Relaxed point defects in Y2MgSe4 (Fd-3m)

Each is one defect in a periodic cell, named by the atoms that it adds and removes. Nearby atoms may have rearranged, and its site needn't be the most stable one. Unless it was free, the lattice is the bulk crystal's, which may come from another functional.

Y in place of one Se atom (Mg8Se31Y17, charge +5), loosely relaxed in r2SCAN+rVV10:
56
Lattice="0 11.5883 0 -11.5883 0 0 0 0 11.5883" pbc="T T T"
Se -5.786 8.508 0.041
Se -8.788 11.548 0.025
Se -11.483 2.87 0.113
Se -2.876 5.825 0.06
Se -8.618 5.542 0.154
Mg -10.519 7.106 1.082
Mg -4.472 1.358 1.388
Se -2.876 8.584 2.846
Y -8.786 11.133 2.781
Se -11.545 11.539 2.8
Y -0.4 2.667 2.864
Se -3.079 2.954 2.929
Se -5.722 5.718 2.918
Y -2.821 5.791 2.868
Se -8.679 8.362 2.894
Y -5.658 8.667 2.863
Se -6.004 11.46 2.879
Se -11.43 5.528 2.971
Y -8.484 5.621 3.085
Mg -1.443 10.104 4.397
Se -0.09 2.885 5.64
Se -8.705 11.459 5.569
Mg -5.899 5.368 5.732
Se -3.006 5.708 5.746
Se -5.873 8.55 5.71
Y -5.842 11.534 5.744
Se -5.818 2.795 5.78
Y -2.97 2.787 5.811
Se -11.541 8.507 5.786
Se -3.012 11.561 5.799
Se -8.666 5.716 5.857
Y -0.103 5.695 5.922
Y -8.72 8.666 5.902
Mg -10.192 1.351 7.11
Mg -4.219 7.425 7.344
Se -8.66 2.96 8.503
Y -5.782 2.78 8.63
Se -2.966 2.844 8.631
Se -5.837 5.71 8.567
Y -11.586 8.735 8.633
Se -5.788 11.558 8.574
Y -2.922 0 8.665
Se -11.52 5.833 8.711
Se -8.73 8.59 8.686
Se -0.063 11.565 8.685
Y -8.714 5.796 8.756
Se -2.793 8.778 8.782
Mg -1.453 4.263 10.125
Mg -7.189 10.096 10.143
Y -8.737 2.683 11.183
Y -0.085 0.035 11.506
Se -5.962 2.886 11.507
Y -5.665 5.695 11.484
Se -0.111 8.827 11.458
Se -2.904 11.555 11.525
Y -2.937 8.722 11.576

Y in place of one Se atom (Mg8Se31Y17, charge +2, atomic moments summing to 0.4 μB), loosely relaxed in r2SCAN+rVV10:
56
Lattice="0 11.5883 0 -11.5883 0 0 0 0 11.5883" pbc="T T T"
Se -8.782 0.051 0.002
Se -11.538 2.807 0.002
Y -2.917 8.673 0.014
Y -0.065 11.524 0.045
Mg -4.413 1.421 1.405
Mg -10.168 7.176 1.406
Y -0.129 2.847 2.808
Se -5.781 5.809 2.787
Y -2.922 5.769 2.814
Se -2.98 8.609 2.845
Y -5.819 8.667 2.814
Y -8.742 11.461 2.808
Se -11.561 0.027 2.872
Se -2.905 2.902 2.917
Se -0.043 5.672 2.909
Se -8.687 8.684 2.917
Se -5.917 11.547 2.908
Mg -1.492 10.098 4.312
Mg -5.968 5.625 5.357
Y -8.589 3 5.551
Se -8.673 0.047 5.687
Se -11.542 2.916 5.687
Se -5.768 2.914 5.709
Se -3.022 5.717 5.709
Se -8.676 5.821 5.709
Y -0.075 5.815 5.736
Se -5.872 8.566 5.709
Y -5.775 11.514 5.735
Se -2.957 0.005 5.828
Y -2.869 2.835 5.768
Se -11.584 8.632 5.827
Y -8.754 8.721 5.768
Mg -10.408 1.182 7.311
Mg -4.243 7.345 7.352
Se -8.688 2.901 8.457
Se -5.872 5.718 8.541
Se -5.831 0.019 8.568
Se -2.931 2.837 8.601
Y -5.742 2.86 8.644
Se -11.57 5.758 8.569
Y -8.73 5.847 8.645
Se -8.752 8.658 8.601
Y -0.013 8.6 8.702
Y -2.989 11.576 8.703
Se -2.83 8.759 8.781
Se -0.163 11.426 8.816
Mg -1.466 4.326 10.132
Mg -7.262 10.124 10.132
Y -8.737 2.852 11.302
Se -5.925 2.901 11.479
Se -8.688 5.664 11.48
Y -5.834 5.755 11.518
Se -0.066 8.686 11.547
Se -2.904 11.523 11.547
Se -2.995 5.81 11.571
Se -5.78 8.594 11.571

Y in place of one Se atom (Mg8Se31Y17, charge +4, atomic moments summing to 0.4 μB), loosely relaxed in r2SCAN+rVV10:
56
Lattice="0 11.5883 0 -11.5883 0 0 0 0 11.5883" pbc="T T T"
Y -2.916 8.674 0.001
Y -0.075 11.514 0.019
Mg -4.43 1.422 1.381
Mg -10.168 7.159 1.38
Y -0.199 2.843 2.717
Y -8.746 11.39 2.718
Se -11.538 0.051 2.845
Se -5.793 5.796 2.786
Y -2.93 5.78 2.773
Se -2.98 8.609 2.838
Y -5.81 8.659 2.773
Se -2.938 2.918 2.92
Se -0.052 5.657 2.891
Se -8.671 8.652 2.92
Se -5.932 11.537 2.892
Mg -1.48 10.108 4.274
Y -8.551 3.037 5.368
Mg -5.922 5.666 5.355
Se -8.642 0.113 5.623
Se -11.475 2.947 5.622
Y -2.83 2.85 5.747
Se -5.742 2.904 5.701
Se -3.019 5.732 5.693
Se -8.685 5.846 5.7
Y -0.102 5.887 5.698
Se -5.857 8.571 5.693
Y -8.739 8.759 5.746
Y -5.702 11.486 5.698
Se -2.913 0.041 5.82
Se -11.548 8.676 5.819
Mg -10.406 1.182 7.264
Mg -4.229 7.36 7.383
Se -8.666 2.922 8.381
Se -5.806 0.038 8.515
Se -5.872 5.717 8.534
Se -11.552 5.783 8.515
Se -2.916 2.852 8.559
Se -8.737 8.673 8.558
Y -2.961 -0.001 8.713
Y -5.716 2.862 8.653
Y -8.726 5.872 8.652
Y -0.001 8.628 8.713
Se -2.806 8.784 8.772
Se -0.143 11.445 8.802
Mg -1.459 4.365 10.088
Mg -7.225 10.13 10.088
Y -8.769 2.821 11.206
Se -8.787 0.045 11.538
Se -11.545 2.802 11.538
Se -5.965 2.899 11.465
Se -8.69 5.624 11.464
Y -5.832 5.757 11.522
Se -3.002 5.809 11.547
Se -5.78 8.587 11.547
Se -0.063 8.684 11.541
Se -2.905 11.527 11.541

Y in place of one Mg atom (Mg7Se32Y17, charge +1), loosely relaxed in r2SCAN+rVV10:
56
Lattice="0 11.5883 0 -11.5883 0 0 0 0 11.5883" pbc="T T T"
Se -8.741 0.04 0.036
Se -11.551 2.85 0.035
Se -2.937 5.844 0.036
Se -5.748 8.654 0.036
Y -2.898 8.692 -0.001
Mg -4.333 1.435 1.433
Mg -10.156 7.257 1.434
Se -11.551 0.04 2.849
Se -8.811 2.783 2.77
Se -5.683 5.91 2.779
Se -2.938 8.653 2.848
Y -0.075 2.877 2.872
Y -2.83 5.817 2.873
Y -5.774 8.763 2.872
Y -8.715 11.518 2.872
Se -2.894 2.96 2.956
Se -0.007 5.734 2.958
Se -8.632 8.698 2.956
Se -5.857 11.585 2.958
Mg -1.451 10.14 4.342
Y -7.25 4.341 4.352
Se -8.628 0.002 5.73
Se 0 2.963 5.729
Se -2.896 5.733 5.731
Se -5.858 8.694 5.73
Se -2.934 0.038 5.841
Y -2.822 2.875 5.815
Y -0.077 5.821 5.816
Se -11.552 8.657 5.84
Y -8.716 8.769 5.815
Y -5.77 11.514 5.816
Se -5.671 2.779 5.91
Se -8.812 5.921 5.909
Mg -10.156 1.435 7.256
Mg -4.333 7.258 7.256
Se -5.747 0.038 8.653
Y -2.897 0 8.691
Se -2.935 2.849 8.652
Se -8.629 2.962 8.688
Se -5.859 5.732 8.692
Se -11.552 5.843 8.653
Se -8.741 8.656 8.652
Se -2.847 8.743 8.742
Y -0.002 8.693 8.69
Se -0.052 11.538 8.741
Y -5.771 2.875 8.763
Y -8.716 5.819 8.762
Mg -1.451 4.346 10.139
Mg -7.245 10.141 10.139
Y -8.714 2.877 11.51
Y -5.773 5.818 11.514
Se -0.053 8.743 11.537
Se -2.847 11.538 11.537
Y -0.002 0 11.587
Se -5.857 2.961 11.583
Se -8.631 5.735 11.582

Mg in place of one Se atom (Mg9Se31Y16, charge +2), loosely relaxed in r2SCAN+rVV10:
56
Lattice="0 11.5883 0 -11.5883 0 0 0 0 11.5883" pbc="T T T"
Se -8.742 0.043 0.037
Se -11.544 2.844 0.031
Y -2.888 8.699 0.009
Mg -4.401 1.408 1.401
Mg -10.181 7.192 1.402
Se -11.555 0.028 2.835
Y -0.104 2.842 2.849
Se -5.848 5.742 2.843
Y -2.946 5.763 2.81
Y -5.821 8.643 2.813
Se -2.98 8.603 2.846
Se -2.905 2.919 2.894
Se -0.077 5.687 2.919
Se -8.668 8.693 2.892
Y -8.741 11.497 2.857
Se -5.899 11.508 2.917
Mg -8.155 3.549 3.729
Mg -1.474 10.113 4.318
Mg -6.011 5.561 5.524
Y -2.961 2.829 5.74
Se -5.882 2.859 5.711
Se -0.093 2.921 5.691
Se -8.725 5.692 5.696
Se -3.047 5.718 5.705
Se -5.869 8.542 5.705
Y -8.755 8.629 5.739
Se -8.669 11.494 5.696
Se -2.993 0.003 5.817
Y -0.078 5.766 5.758
Se -11.581 8.593 5.815
Y -5.824 11.524 5.755
Mg -10.188 1.403 7.193
Mg -4.224 7.37 7.37
Se -5.876 5.711 8.528
Y -5.841 2.826 8.635
Se -3 2.866 8.579
Y -8.762 5.741 8.636
Se -0.001 5.823 8.587
Se -8.718 8.582 8.579
Se -5.762 11.585 8.586
Y -2.894 0.028 8.686
Se -8.69 2.895 8.705
Y -11.556 8.692 8.684
Se -0.05 11.535 8.719
Se -2.79 8.794 8.773
Mg -1.472 4.313 10.108
Mg -7.272 10.117 10.109
Y -8.725 2.864 11.515
Se -5.889 2.928 11.492
Se -8.659 5.7 11.494
Y -5.816 5.77 11.521
Se -0.041 8.727 11.528
Se -2.861 11.546 11.531
Se -2.985 5.831 11.57
Se -5.756 8.601 11.571
Y -0.013 11.575 11.564

Mg in place of one Se atom (Mg9Se31Y16, charge +4), relaxed in r2SCAN+rVV10:
56
Lattice="0 11.5883 0 -11.5883 0 0 0 0 11.5883" pbc="T T T"
Se -8.774 0.056 0.007
Se -11.534 2.816 0.006
Y -2.91 8.68 0.008
Y -0.065 11.524 0.021
Mg -4.467 1.395 1.372
Mg -10.193 7.123 1.373
Y -0.368 2.85 2.757
Se -5.79 5.798 2.8
Y -2.946 5.818 2.808
Y -5.771 8.641 2.81
Y -8.739 11.219 2.758
Se -11.504 0.084 2.864
Se -0.076 5.637 2.897
Se -2.947 8.642 2.853
Se -5.953 11.512 2.896
Se -3.06 2.936 2.954
Se -8.652 8.527 2.956
Mg -1.454 10.135 4.316
Mg -5.959 5.624 5.373
Se -8.634 0.146 5.589
Se -11.428 2.953 5.587
Se -5.823 2.9 5.736
Se -3.013 5.743 5.714
Se -8.687 5.777 5.737
Y -0.068 5.849 5.718
Se -5.846 8.575 5.715
Y -5.741 11.518 5.718
Se -2.93 0.066 5.829
Y -2.88 2.879 5.796
Se -11.524 8.659 5.83
Y -8.711 8.717 5.8
Mg -8.459 3.151 5.851
Mg -10.417 1.167 7.188
Mg -4.239 7.351 7.401
Se -8.692 2.897 8.426
Se -5.798 0.038 8.542
Se -11.551 5.791 8.542
Se -2.918 2.851 8.602
Se -5.875 5.714 8.563
Se -8.74 8.672 8.606
Y -5.722 2.865 8.662
Y -8.724 5.869 8.663
Y -0.01 8.64 8.72
Y -2.949 11.581 8.72
Se -2.809 8.781 8.782
Se -0.123 11.467 8.805
Mg -1.446 4.371 10.121
Mg -7.218 10.144 10.123
Y -8.772 2.817 11.166
Se -5.984 2.902 11.479
Se -8.686 5.605 11.481
Y -5.823 5.764 11.541
Se -2.992 5.815 11.576
Se -5.775 8.596 11.577
Se -0.052 8.698 11.561
Se -2.891 11.539 11.56

Mg in place of one Se atom (Mg9Se31Y16, charge +3, atomic moments summing to 0.3 μB), relaxed in r2SCAN+rVV10:
56
Lattice="0 11.5883 0 -11.5883 0 0 0 0 11.5883" pbc="T T T"
Se -8.756 0.033 0.027
Se -11.556 2.834 0.027
Se -3.008 5.821 0.003
Se -5.768 8.58 0.003
Y -2.895 8.694 0.022
Mg -4.435 1.374 1.371
Mg -10.215 7.153 1.371
Se -11.556 0.034 2.831
Y -0.247 2.828 2.825
Y -2.95 5.762 2.826
Y -5.827 8.638 2.826
Y -8.762 11.342 2.824
Se -2.993 2.915 2.904
Se -5.889 5.7 2.899
Se -0.093 5.653 2.91
Se -8.674 8.596 2.903
Se -2.998 8.591 2.862
Se -5.936 11.495 2.908
Mg -7.695 3.889 3.895
Mg -1.477 10.113 4.328
Se -8.674 11.49 5.65
Se -5.891 2.899 5.695
Se -0.098 2.915 5.65
Se -8.69 5.699 5.696
Mg -5.905 5.678 5.658
Se -3.045 5.733 5.726
Se -5.856 8.545 5.725
Y -5.832 11.513 5.749
Se -3.005 0.014 5.812
Y -2.955 2.835 5.755
Y -0.073 5.758 5.751
Se -11.576 8.585 5.812
Y -8.754 8.633 5.756
Mg -10.213 1.376 7.147
Mg -4.186 7.407 7.411
Se -5.861 5.728 8.539
Se -5.769 0.008 8.577
Y -5.83 2.829 8.634
Se -8.68 2.909 8.596
Se -3.002 2.874 8.583
Se -11.582 5.82 8.578
Y -8.76 5.76 8.633
Se -8.715 8.588 8.583
Y -2.895 0.034 8.686
Y -11.555 8.693 8.686
Se -0.05 11.539 8.713
Se -2.774 8.815 8.802
Mg -1.477 4.333 10.109
Mg -7.256 10.113 10.109
Y -8.76 2.829 11.345
Se -5.935 2.914 11.49
Se -8.675 5.654 11.49
Y -5.834 5.754 11.508
Se -0.049 8.72 11.533
Se -2.87 11.539 11.532
Y -0.032 11.559 11.553

One interstitial Mg atom (Mg17Se64Y32, charge +2), relaxed in r2SCAN+rVV10:
113
Lattice="-11.5883 0 11.5883 0 11.5883 11.5883 -11.5883 11.5883 0" pbc="T T T"
Y -5.79 5.794 0.002
Y -11.587 11.588 0
Se -5.745 5.77 2.852
Y -2.895 5.794 2.898
Y -5.84 8.587 2.947
Y -8.792 11.538 2.947
Se -11.61 11.635 2.85
Y -11.586 14.485 2.899
Se -2.85 2.942 2.967
Se -8.689 8.69 2.975
Mg -7.257 4.329 4.363
Mg -13.051 10.124 4.362
Y -5.78 0.011 5.788
Se -2.812 5.763 5.758
Y -8.717 8.662 5.823
Se -5.869 8.691 5.795
Se -8.689 11.51 5.795
Y -14.453 14.514 5.797
Se -11.617 14.567 5.759
Se -5.715 2.865 5.858
Se -8.753 5.809 5.86
Se -11.571 8.627 5.859
Y -5.841 11.539 5.897
Se -14.515 11.664 5.858
Mg -4.334 7.23 7.254
Mg -10.148 13.046 7.254
Se -11.399 17.567 8.508
Se -17.318 11.65 8.649
Y -5.813 2.895 8.673
Se -11.545 5.835 8.651
Y -8.697 5.782 8.705
Se -8.752 8.626 8.677
Y -11.596 8.683 8.703
Se -2.812 8.727 8.722
Y -14.484 11.568 8.672
Se -5.744 11.634 8.716
Y -2.895 11.587 8.692
Y -5.791 14.483 8.691
Se -8.651 14.567 8.721
Se -8.627 2.927 8.77
Se -5.835 5.729 8.756
Se -14.451 8.753 8.77
Se -11.65 11.545 8.756
Se -14.484 14.484 8.788
Mg -12.807 16.173 9.899
Mg -13.037 4.342 10.144
Mg -18.819 10.15 10.151
Mg -7.256 10.123 10.158
Se -2.851 11.518 11.544
Se -5.862 14.53 11.543
Se -8.65 17.353 11.506
Se -11.616 20.315 11.507
Se -11.517 2.851 11.635
Se -8.626 5.715 11.558
Y -5.812 5.812 11.59
Se -14.527 5.863 11.635
Se -5.715 8.626 11.62
Y -14.513 8.691 11.621
Se -11.663 8.755 11.557
Y -11.566 11.57 11.589
Se -14.482 11.682 11.588
Se -8.752 11.666 11.62
Y -20.276 14.454 11.62
Se -17.284 14.484 11.59
Mg -14.476 14.483 11.593
Se -11.683 14.487 11.587
Y -8.691 14.516 11.557
Se -14.484 17.286 11.59
Y -14.453 20.277 11.559
Se -17.35 8.654 11.671
Se -20.315 11.617 11.673
Mg -10.122 7.257 13.021
Mg -4.341 13.039 13.035
Mg -10.148 18.819 13.027
Mg -16.165 12.799 13.274
Se -11.543 11.652 14.423
Se -14.483 14.485 14.39
Se -8.751 14.453 14.408
Se -17.316 17.423 14.423
Se -14.515 20.216 14.409
Se -11.634 5.747 14.463
Se -14.565 8.654 14.458
Y -5.78 8.696 14.474
Se -8.625 8.755 14.501
Se -5.833 11.546 14.527
Y -8.682 11.599 14.473
Se -20.314 14.402 14.457
Y -11.565 14.485 14.505
Se -11.649 17.319 14.53
Y -14.483 17.402 14.506
Se -17.565 11.402 14.671
Mg -13.044 10.15 15.924
Mg -18.818 15.923 15.924
Y -11.536 5.842 17.282
Se -8.625 11.573 17.318
Se -11.663 14.517 17.319
Se -14.451 17.304 17.32
Se -17.395 20.343 17.319
Se -11.509 8.69 17.384
Y -8.661 8.719 17.355
Se -14.566 11.616 17.421
Se -17.349 14.402 17.42
Y -14.513 14.453 17.383
Y -11.597 17.371 17.392
Se -20.277 17.46 17.383
Mg -10.122 13.052 18.816
Mg -15.915 18.846 18.816
Y -11.537 8.793 20.232
Se -14.528 14.439 20.211
Y -20.173 17.431 20.231
Se -20.277 20.279 20.203
Se -11.633 11.611 20.327
Se -17.355 17.334 20.329

Mg in place of one Y atom (Mg17Se64Y31, charge -1), relaxed in r2SCAN+rVV10:
112
Lattice="-11.5883 0 11.5883 0 11.5883 11.5883 -11.5883 11.5883 0" pbc="T T T"
Mg 0 0.001 0
Y -5.793 5.794 0
Y -0.026 2.843 2.843
Se -5.746 5.843 2.849
Se -11.562 11.617 2.767
Y -8.746 11.562 2.843
Se -2.881 2.949 2.949
Se -8.64 8.708 2.949
Mg -7.24 4.349 4.348
Mg -13.005 10.172 4.311
Se -8.648 11.539 5.732
Se -11.637 14.529 5.732
Y -5.793 0 5.794
Se -5.746 2.849 5.843
Y -11.588 5.794 5.794
Se -8.739 5.842 5.843
Se -2.853 5.752 5.752
Y 0.001 5.794 5.794
Se -11.546 8.649 5.841
Y -8.691 8.699 5.794
Se -5.836 8.735 5.752
Se -14.527 11.631 5.841
Y -5.794 11.588 5.794
Y -14.478 14.486 5.793
Mg -10.139 13.036 7.223
Mg -4.324 7.263 7.264
Se -11.546 5.84 8.649
Se -17.336 11.63 8.649
Se -5.731 11.637 8.648
Se -14.526 14.439 8.65
Se -11.538 17.445 8.648
Se -8.64 2.948 8.708
Y -8.691 5.793 8.699
Se -5.836 5.752 8.736
Se -8.737 8.65 8.65
Se -14.439 8.737 8.737
Y -11.586 8.691 8.691
Se -11.631 11.545 8.737
Y -14.485 11.59 8.691
Y -17.383 14.485 8.699
Se -8.65 14.527 8.737
Y -5.793 14.478 8.692
Y -8.698 17.383 8.691
Se -2.831 8.756 8.756
Mg -7.221 10.14 10.14
Mg -13.036 15.955 10.14
Mg -13.006 4.311 10.171
Mg -18.865 10.172 10.171
Se -8.647 5.732 11.539
Se -11.631 8.736 11.545
Se -14.439 11.545 11.545
Se -17.444 14.529 11.54
Se -5.84 14.528 11.547
Se -8.648 17.336 11.546
Se -11.56 2.768 11.616
Y -8.745 2.844 11.563
Se -14.528 5.841 11.631
Y -5.793 5.794 11.588
Se -17.336 8.649 11.63
Se -5.73 8.648 11.637
Y -14.486 8.691 11.59
Se -20.409 11.617 11.615
Y -11.588 11.588 11.588
Se -8.736 11.632 11.632
Se -2.766 11.56 11.562
Se -11.544 14.44 11.631
Y -8.69 14.486 11.587
Se -14.528 17.444 11.638
Y -14.429 20.333 11.615
Se -11.614 20.409 11.561
Mg -10.14 7.222 13.037
Mg -15.954 13.036 13.037
Mg -4.31 13.005 13.005
Mg -10.17 18.865 13.006
Se -14.526 8.65 14.439
Se -11.544 11.632 14.44
Se -20.344 14.42 14.421
Se -8.736 14.44 14.439
Se -17.339 17.425 14.441
Se -11.637 5.732 14.529
Y -14.478 5.793 14.486
Y -17.383 8.699 14.485
Se -8.649 8.738 14.526
Y -5.792 8.692 14.478
Se -17.445 11.539 14.529
Se -5.839 11.547 14.528
Y -8.69 11.587 14.486
Se -14.438 14.526 14.527
Y -11.589 14.486 14.486
Se -11.63 17.336 14.529
Y -14.484 17.383 14.479
Se -14.535 20.228 14.469
Mg -18.851 15.914 15.913
Mg -13.036 10.141 15.954
Se -8.648 11.546 17.336
Se -11.629 14.528 17.336
Se -14.436 17.334 17.335
Se -17.429 20.327 17.334
Se -11.538 8.648 17.444
Y -8.698 8.691 17.383
Se -14.528 11.637 17.445
Se -17.339 14.441 17.425
Y -14.484 14.477 17.384
Se -20.323 17.425 17.425
Mg -15.936 18.828 18.829
Mg -10.17 13.005 18.865
Se -14.536 14.469 20.229
Se -20.294 20.228 20.228
Y -14.43 11.614 20.335
Se -17.43 17.334 20.328
Y -23.149 20.334 20.333
Se -11.614 11.561 20.41

One Mg vacancy (Mg15Se64Y32, charge -2), relaxed in r2SCAN+rVV10:
111
Lattice="-11.5883 0 11.5883 0 11.5883 11.5883 -11.5883 11.5883 0" pbc="T T T"
Se -11.555 11.622 2.849
Se -2.835 2.939 2.937
Se -5.748 5.84 2.85
Y -2.89 5.784 2.907
Y -5.804 8.698 2.907
Se -8.649 8.753 2.937
Mg -7.242 4.347 4.345
Mg -13.036 10.141 4.344
Se -5.748 2.852 5.838
Y -2.891 2.909 5.781
Se -8.736 5.84 5.839
Se -2.836 5.754 5.752
Se -11.538 8.642 5.842
Y -8.679 8.698 5.782
Se -5.834 8.753 5.752
Se -8.649 11.532 5.751
Se -14.534 11.639 5.842
Se -11.645 14.528 5.752
Mg -4.349 7.239 7.238
Mg -10.121 13.056 7.223
Se -11.538 5.844 8.641
Se -8.739 8.642 8.641
Se -17.333 11.639 8.641
Se -14.534 14.438 8.641
Y -5.805 2.909 8.696
Y -8.68 5.784 8.696
Se -14.442 8.734 8.732
Y -11.587 8.693 8.69
Se -2.85 8.739 8.736
Se -11.63 11.547 8.733
Y -14.484 11.589 8.69
Se -5.747 11.623 8.657
Se -8.649 14.528 8.747
Se -11.555 17.431 8.658
Se -8.65 2.939 8.751
Se -5.835 5.754 8.75
Mg -13.036 4.346 10.139
Mg -18.83 10.141 10.139
Mg -7.241 10.141 10.139
Mg -13.036 15.935 10.139
Se -8.648 5.754 11.531
Se -11.629 8.734 11.545
Se -14.442 11.547 11.544
Se -2.85 11.543 11.541
Se -17.422 14.528 11.53
Se -5.834 14.527 11.526
Se -8.649 17.342 11.527
Se -11.634 20.327 11.541
Y -11.585 0.004 11.59
Se -11.555 2.851 11.62
Se -14.534 5.844 11.637
Se -17.333 8.642 11.637
Y -14.484 8.692 11.587
Se -5.746 8.66 11.62
Y -2.898 8.69 11.589
Se -20.326 11.622 11.62
Y -11.587 11.589 11.587
Se -8.739 11.639 11.637
Se -11.538 14.438 11.637
Y -8.679 14.497 11.582
Se -14.517 17.431 11.62
Y -5.804 17.372 11.581
Y -20.283 14.483 11.656
Y -17.377 17.388 11.654
Mg -4.349 13.042 13.04
Mg -10.135 18.828 13.04
Mg -10.121 7.225 13.054
Mg -15.951 13.056 13.053
Se -14.534 8.642 14.435
Se -11.538 11.639 14.436
Se -20.347 14.416 14.416
Se -8.735 14.441 14.439
Se -17.31 17.453 14.413
Se -14.517 20.248 14.437
Se -11.644 5.754 14.526
Se -8.649 8.749 14.526
Se -17.423 11.532 14.525
Se -5.834 11.528 14.525
Y -8.679 11.583 14.495
Y -20.282 11.656 14.48
Y -23.106 14.483 14.48
Se -14.427 14.528 14.525
Y -11.593 14.497 14.496
Se -11.647 17.342 14.526
Y -14.551 17.388 14.48
Y -17.377 20.212 14.48
Mg -13.037 10.141 15.933
Se -8.649 11.528 17.34
Se -11.649 14.527 17.341
Se -14.428 17.342 17.339
Se -17.423 20.337 17.34
Se -11.555 8.66 17.429
Se -14.518 11.623 17.429
Y -5.804 11.583 17.37
Y -17.378 11.657 17.385
Se -17.313 14.417 17.449
Y -14.554 14.483 17.385
Y -23.109 17.388 17.386
Y -11.593 17.372 17.371
Y -20.283 20.212 17.386
Se -20.349 17.453 17.453
Mg -10.135 13.042 18.826
Mg -15.951 18.814 18.812
Se -14.517 14.44 20.246
Y -17.378 14.483 20.209
Y -20.283 17.388 20.212
Se -20.326 20.249 20.246
Y -11.585 8.69 20.276
Se -11.634 11.543 20.325
Y -14.487 11.592 20.276
Se -17.424 17.343 20.335
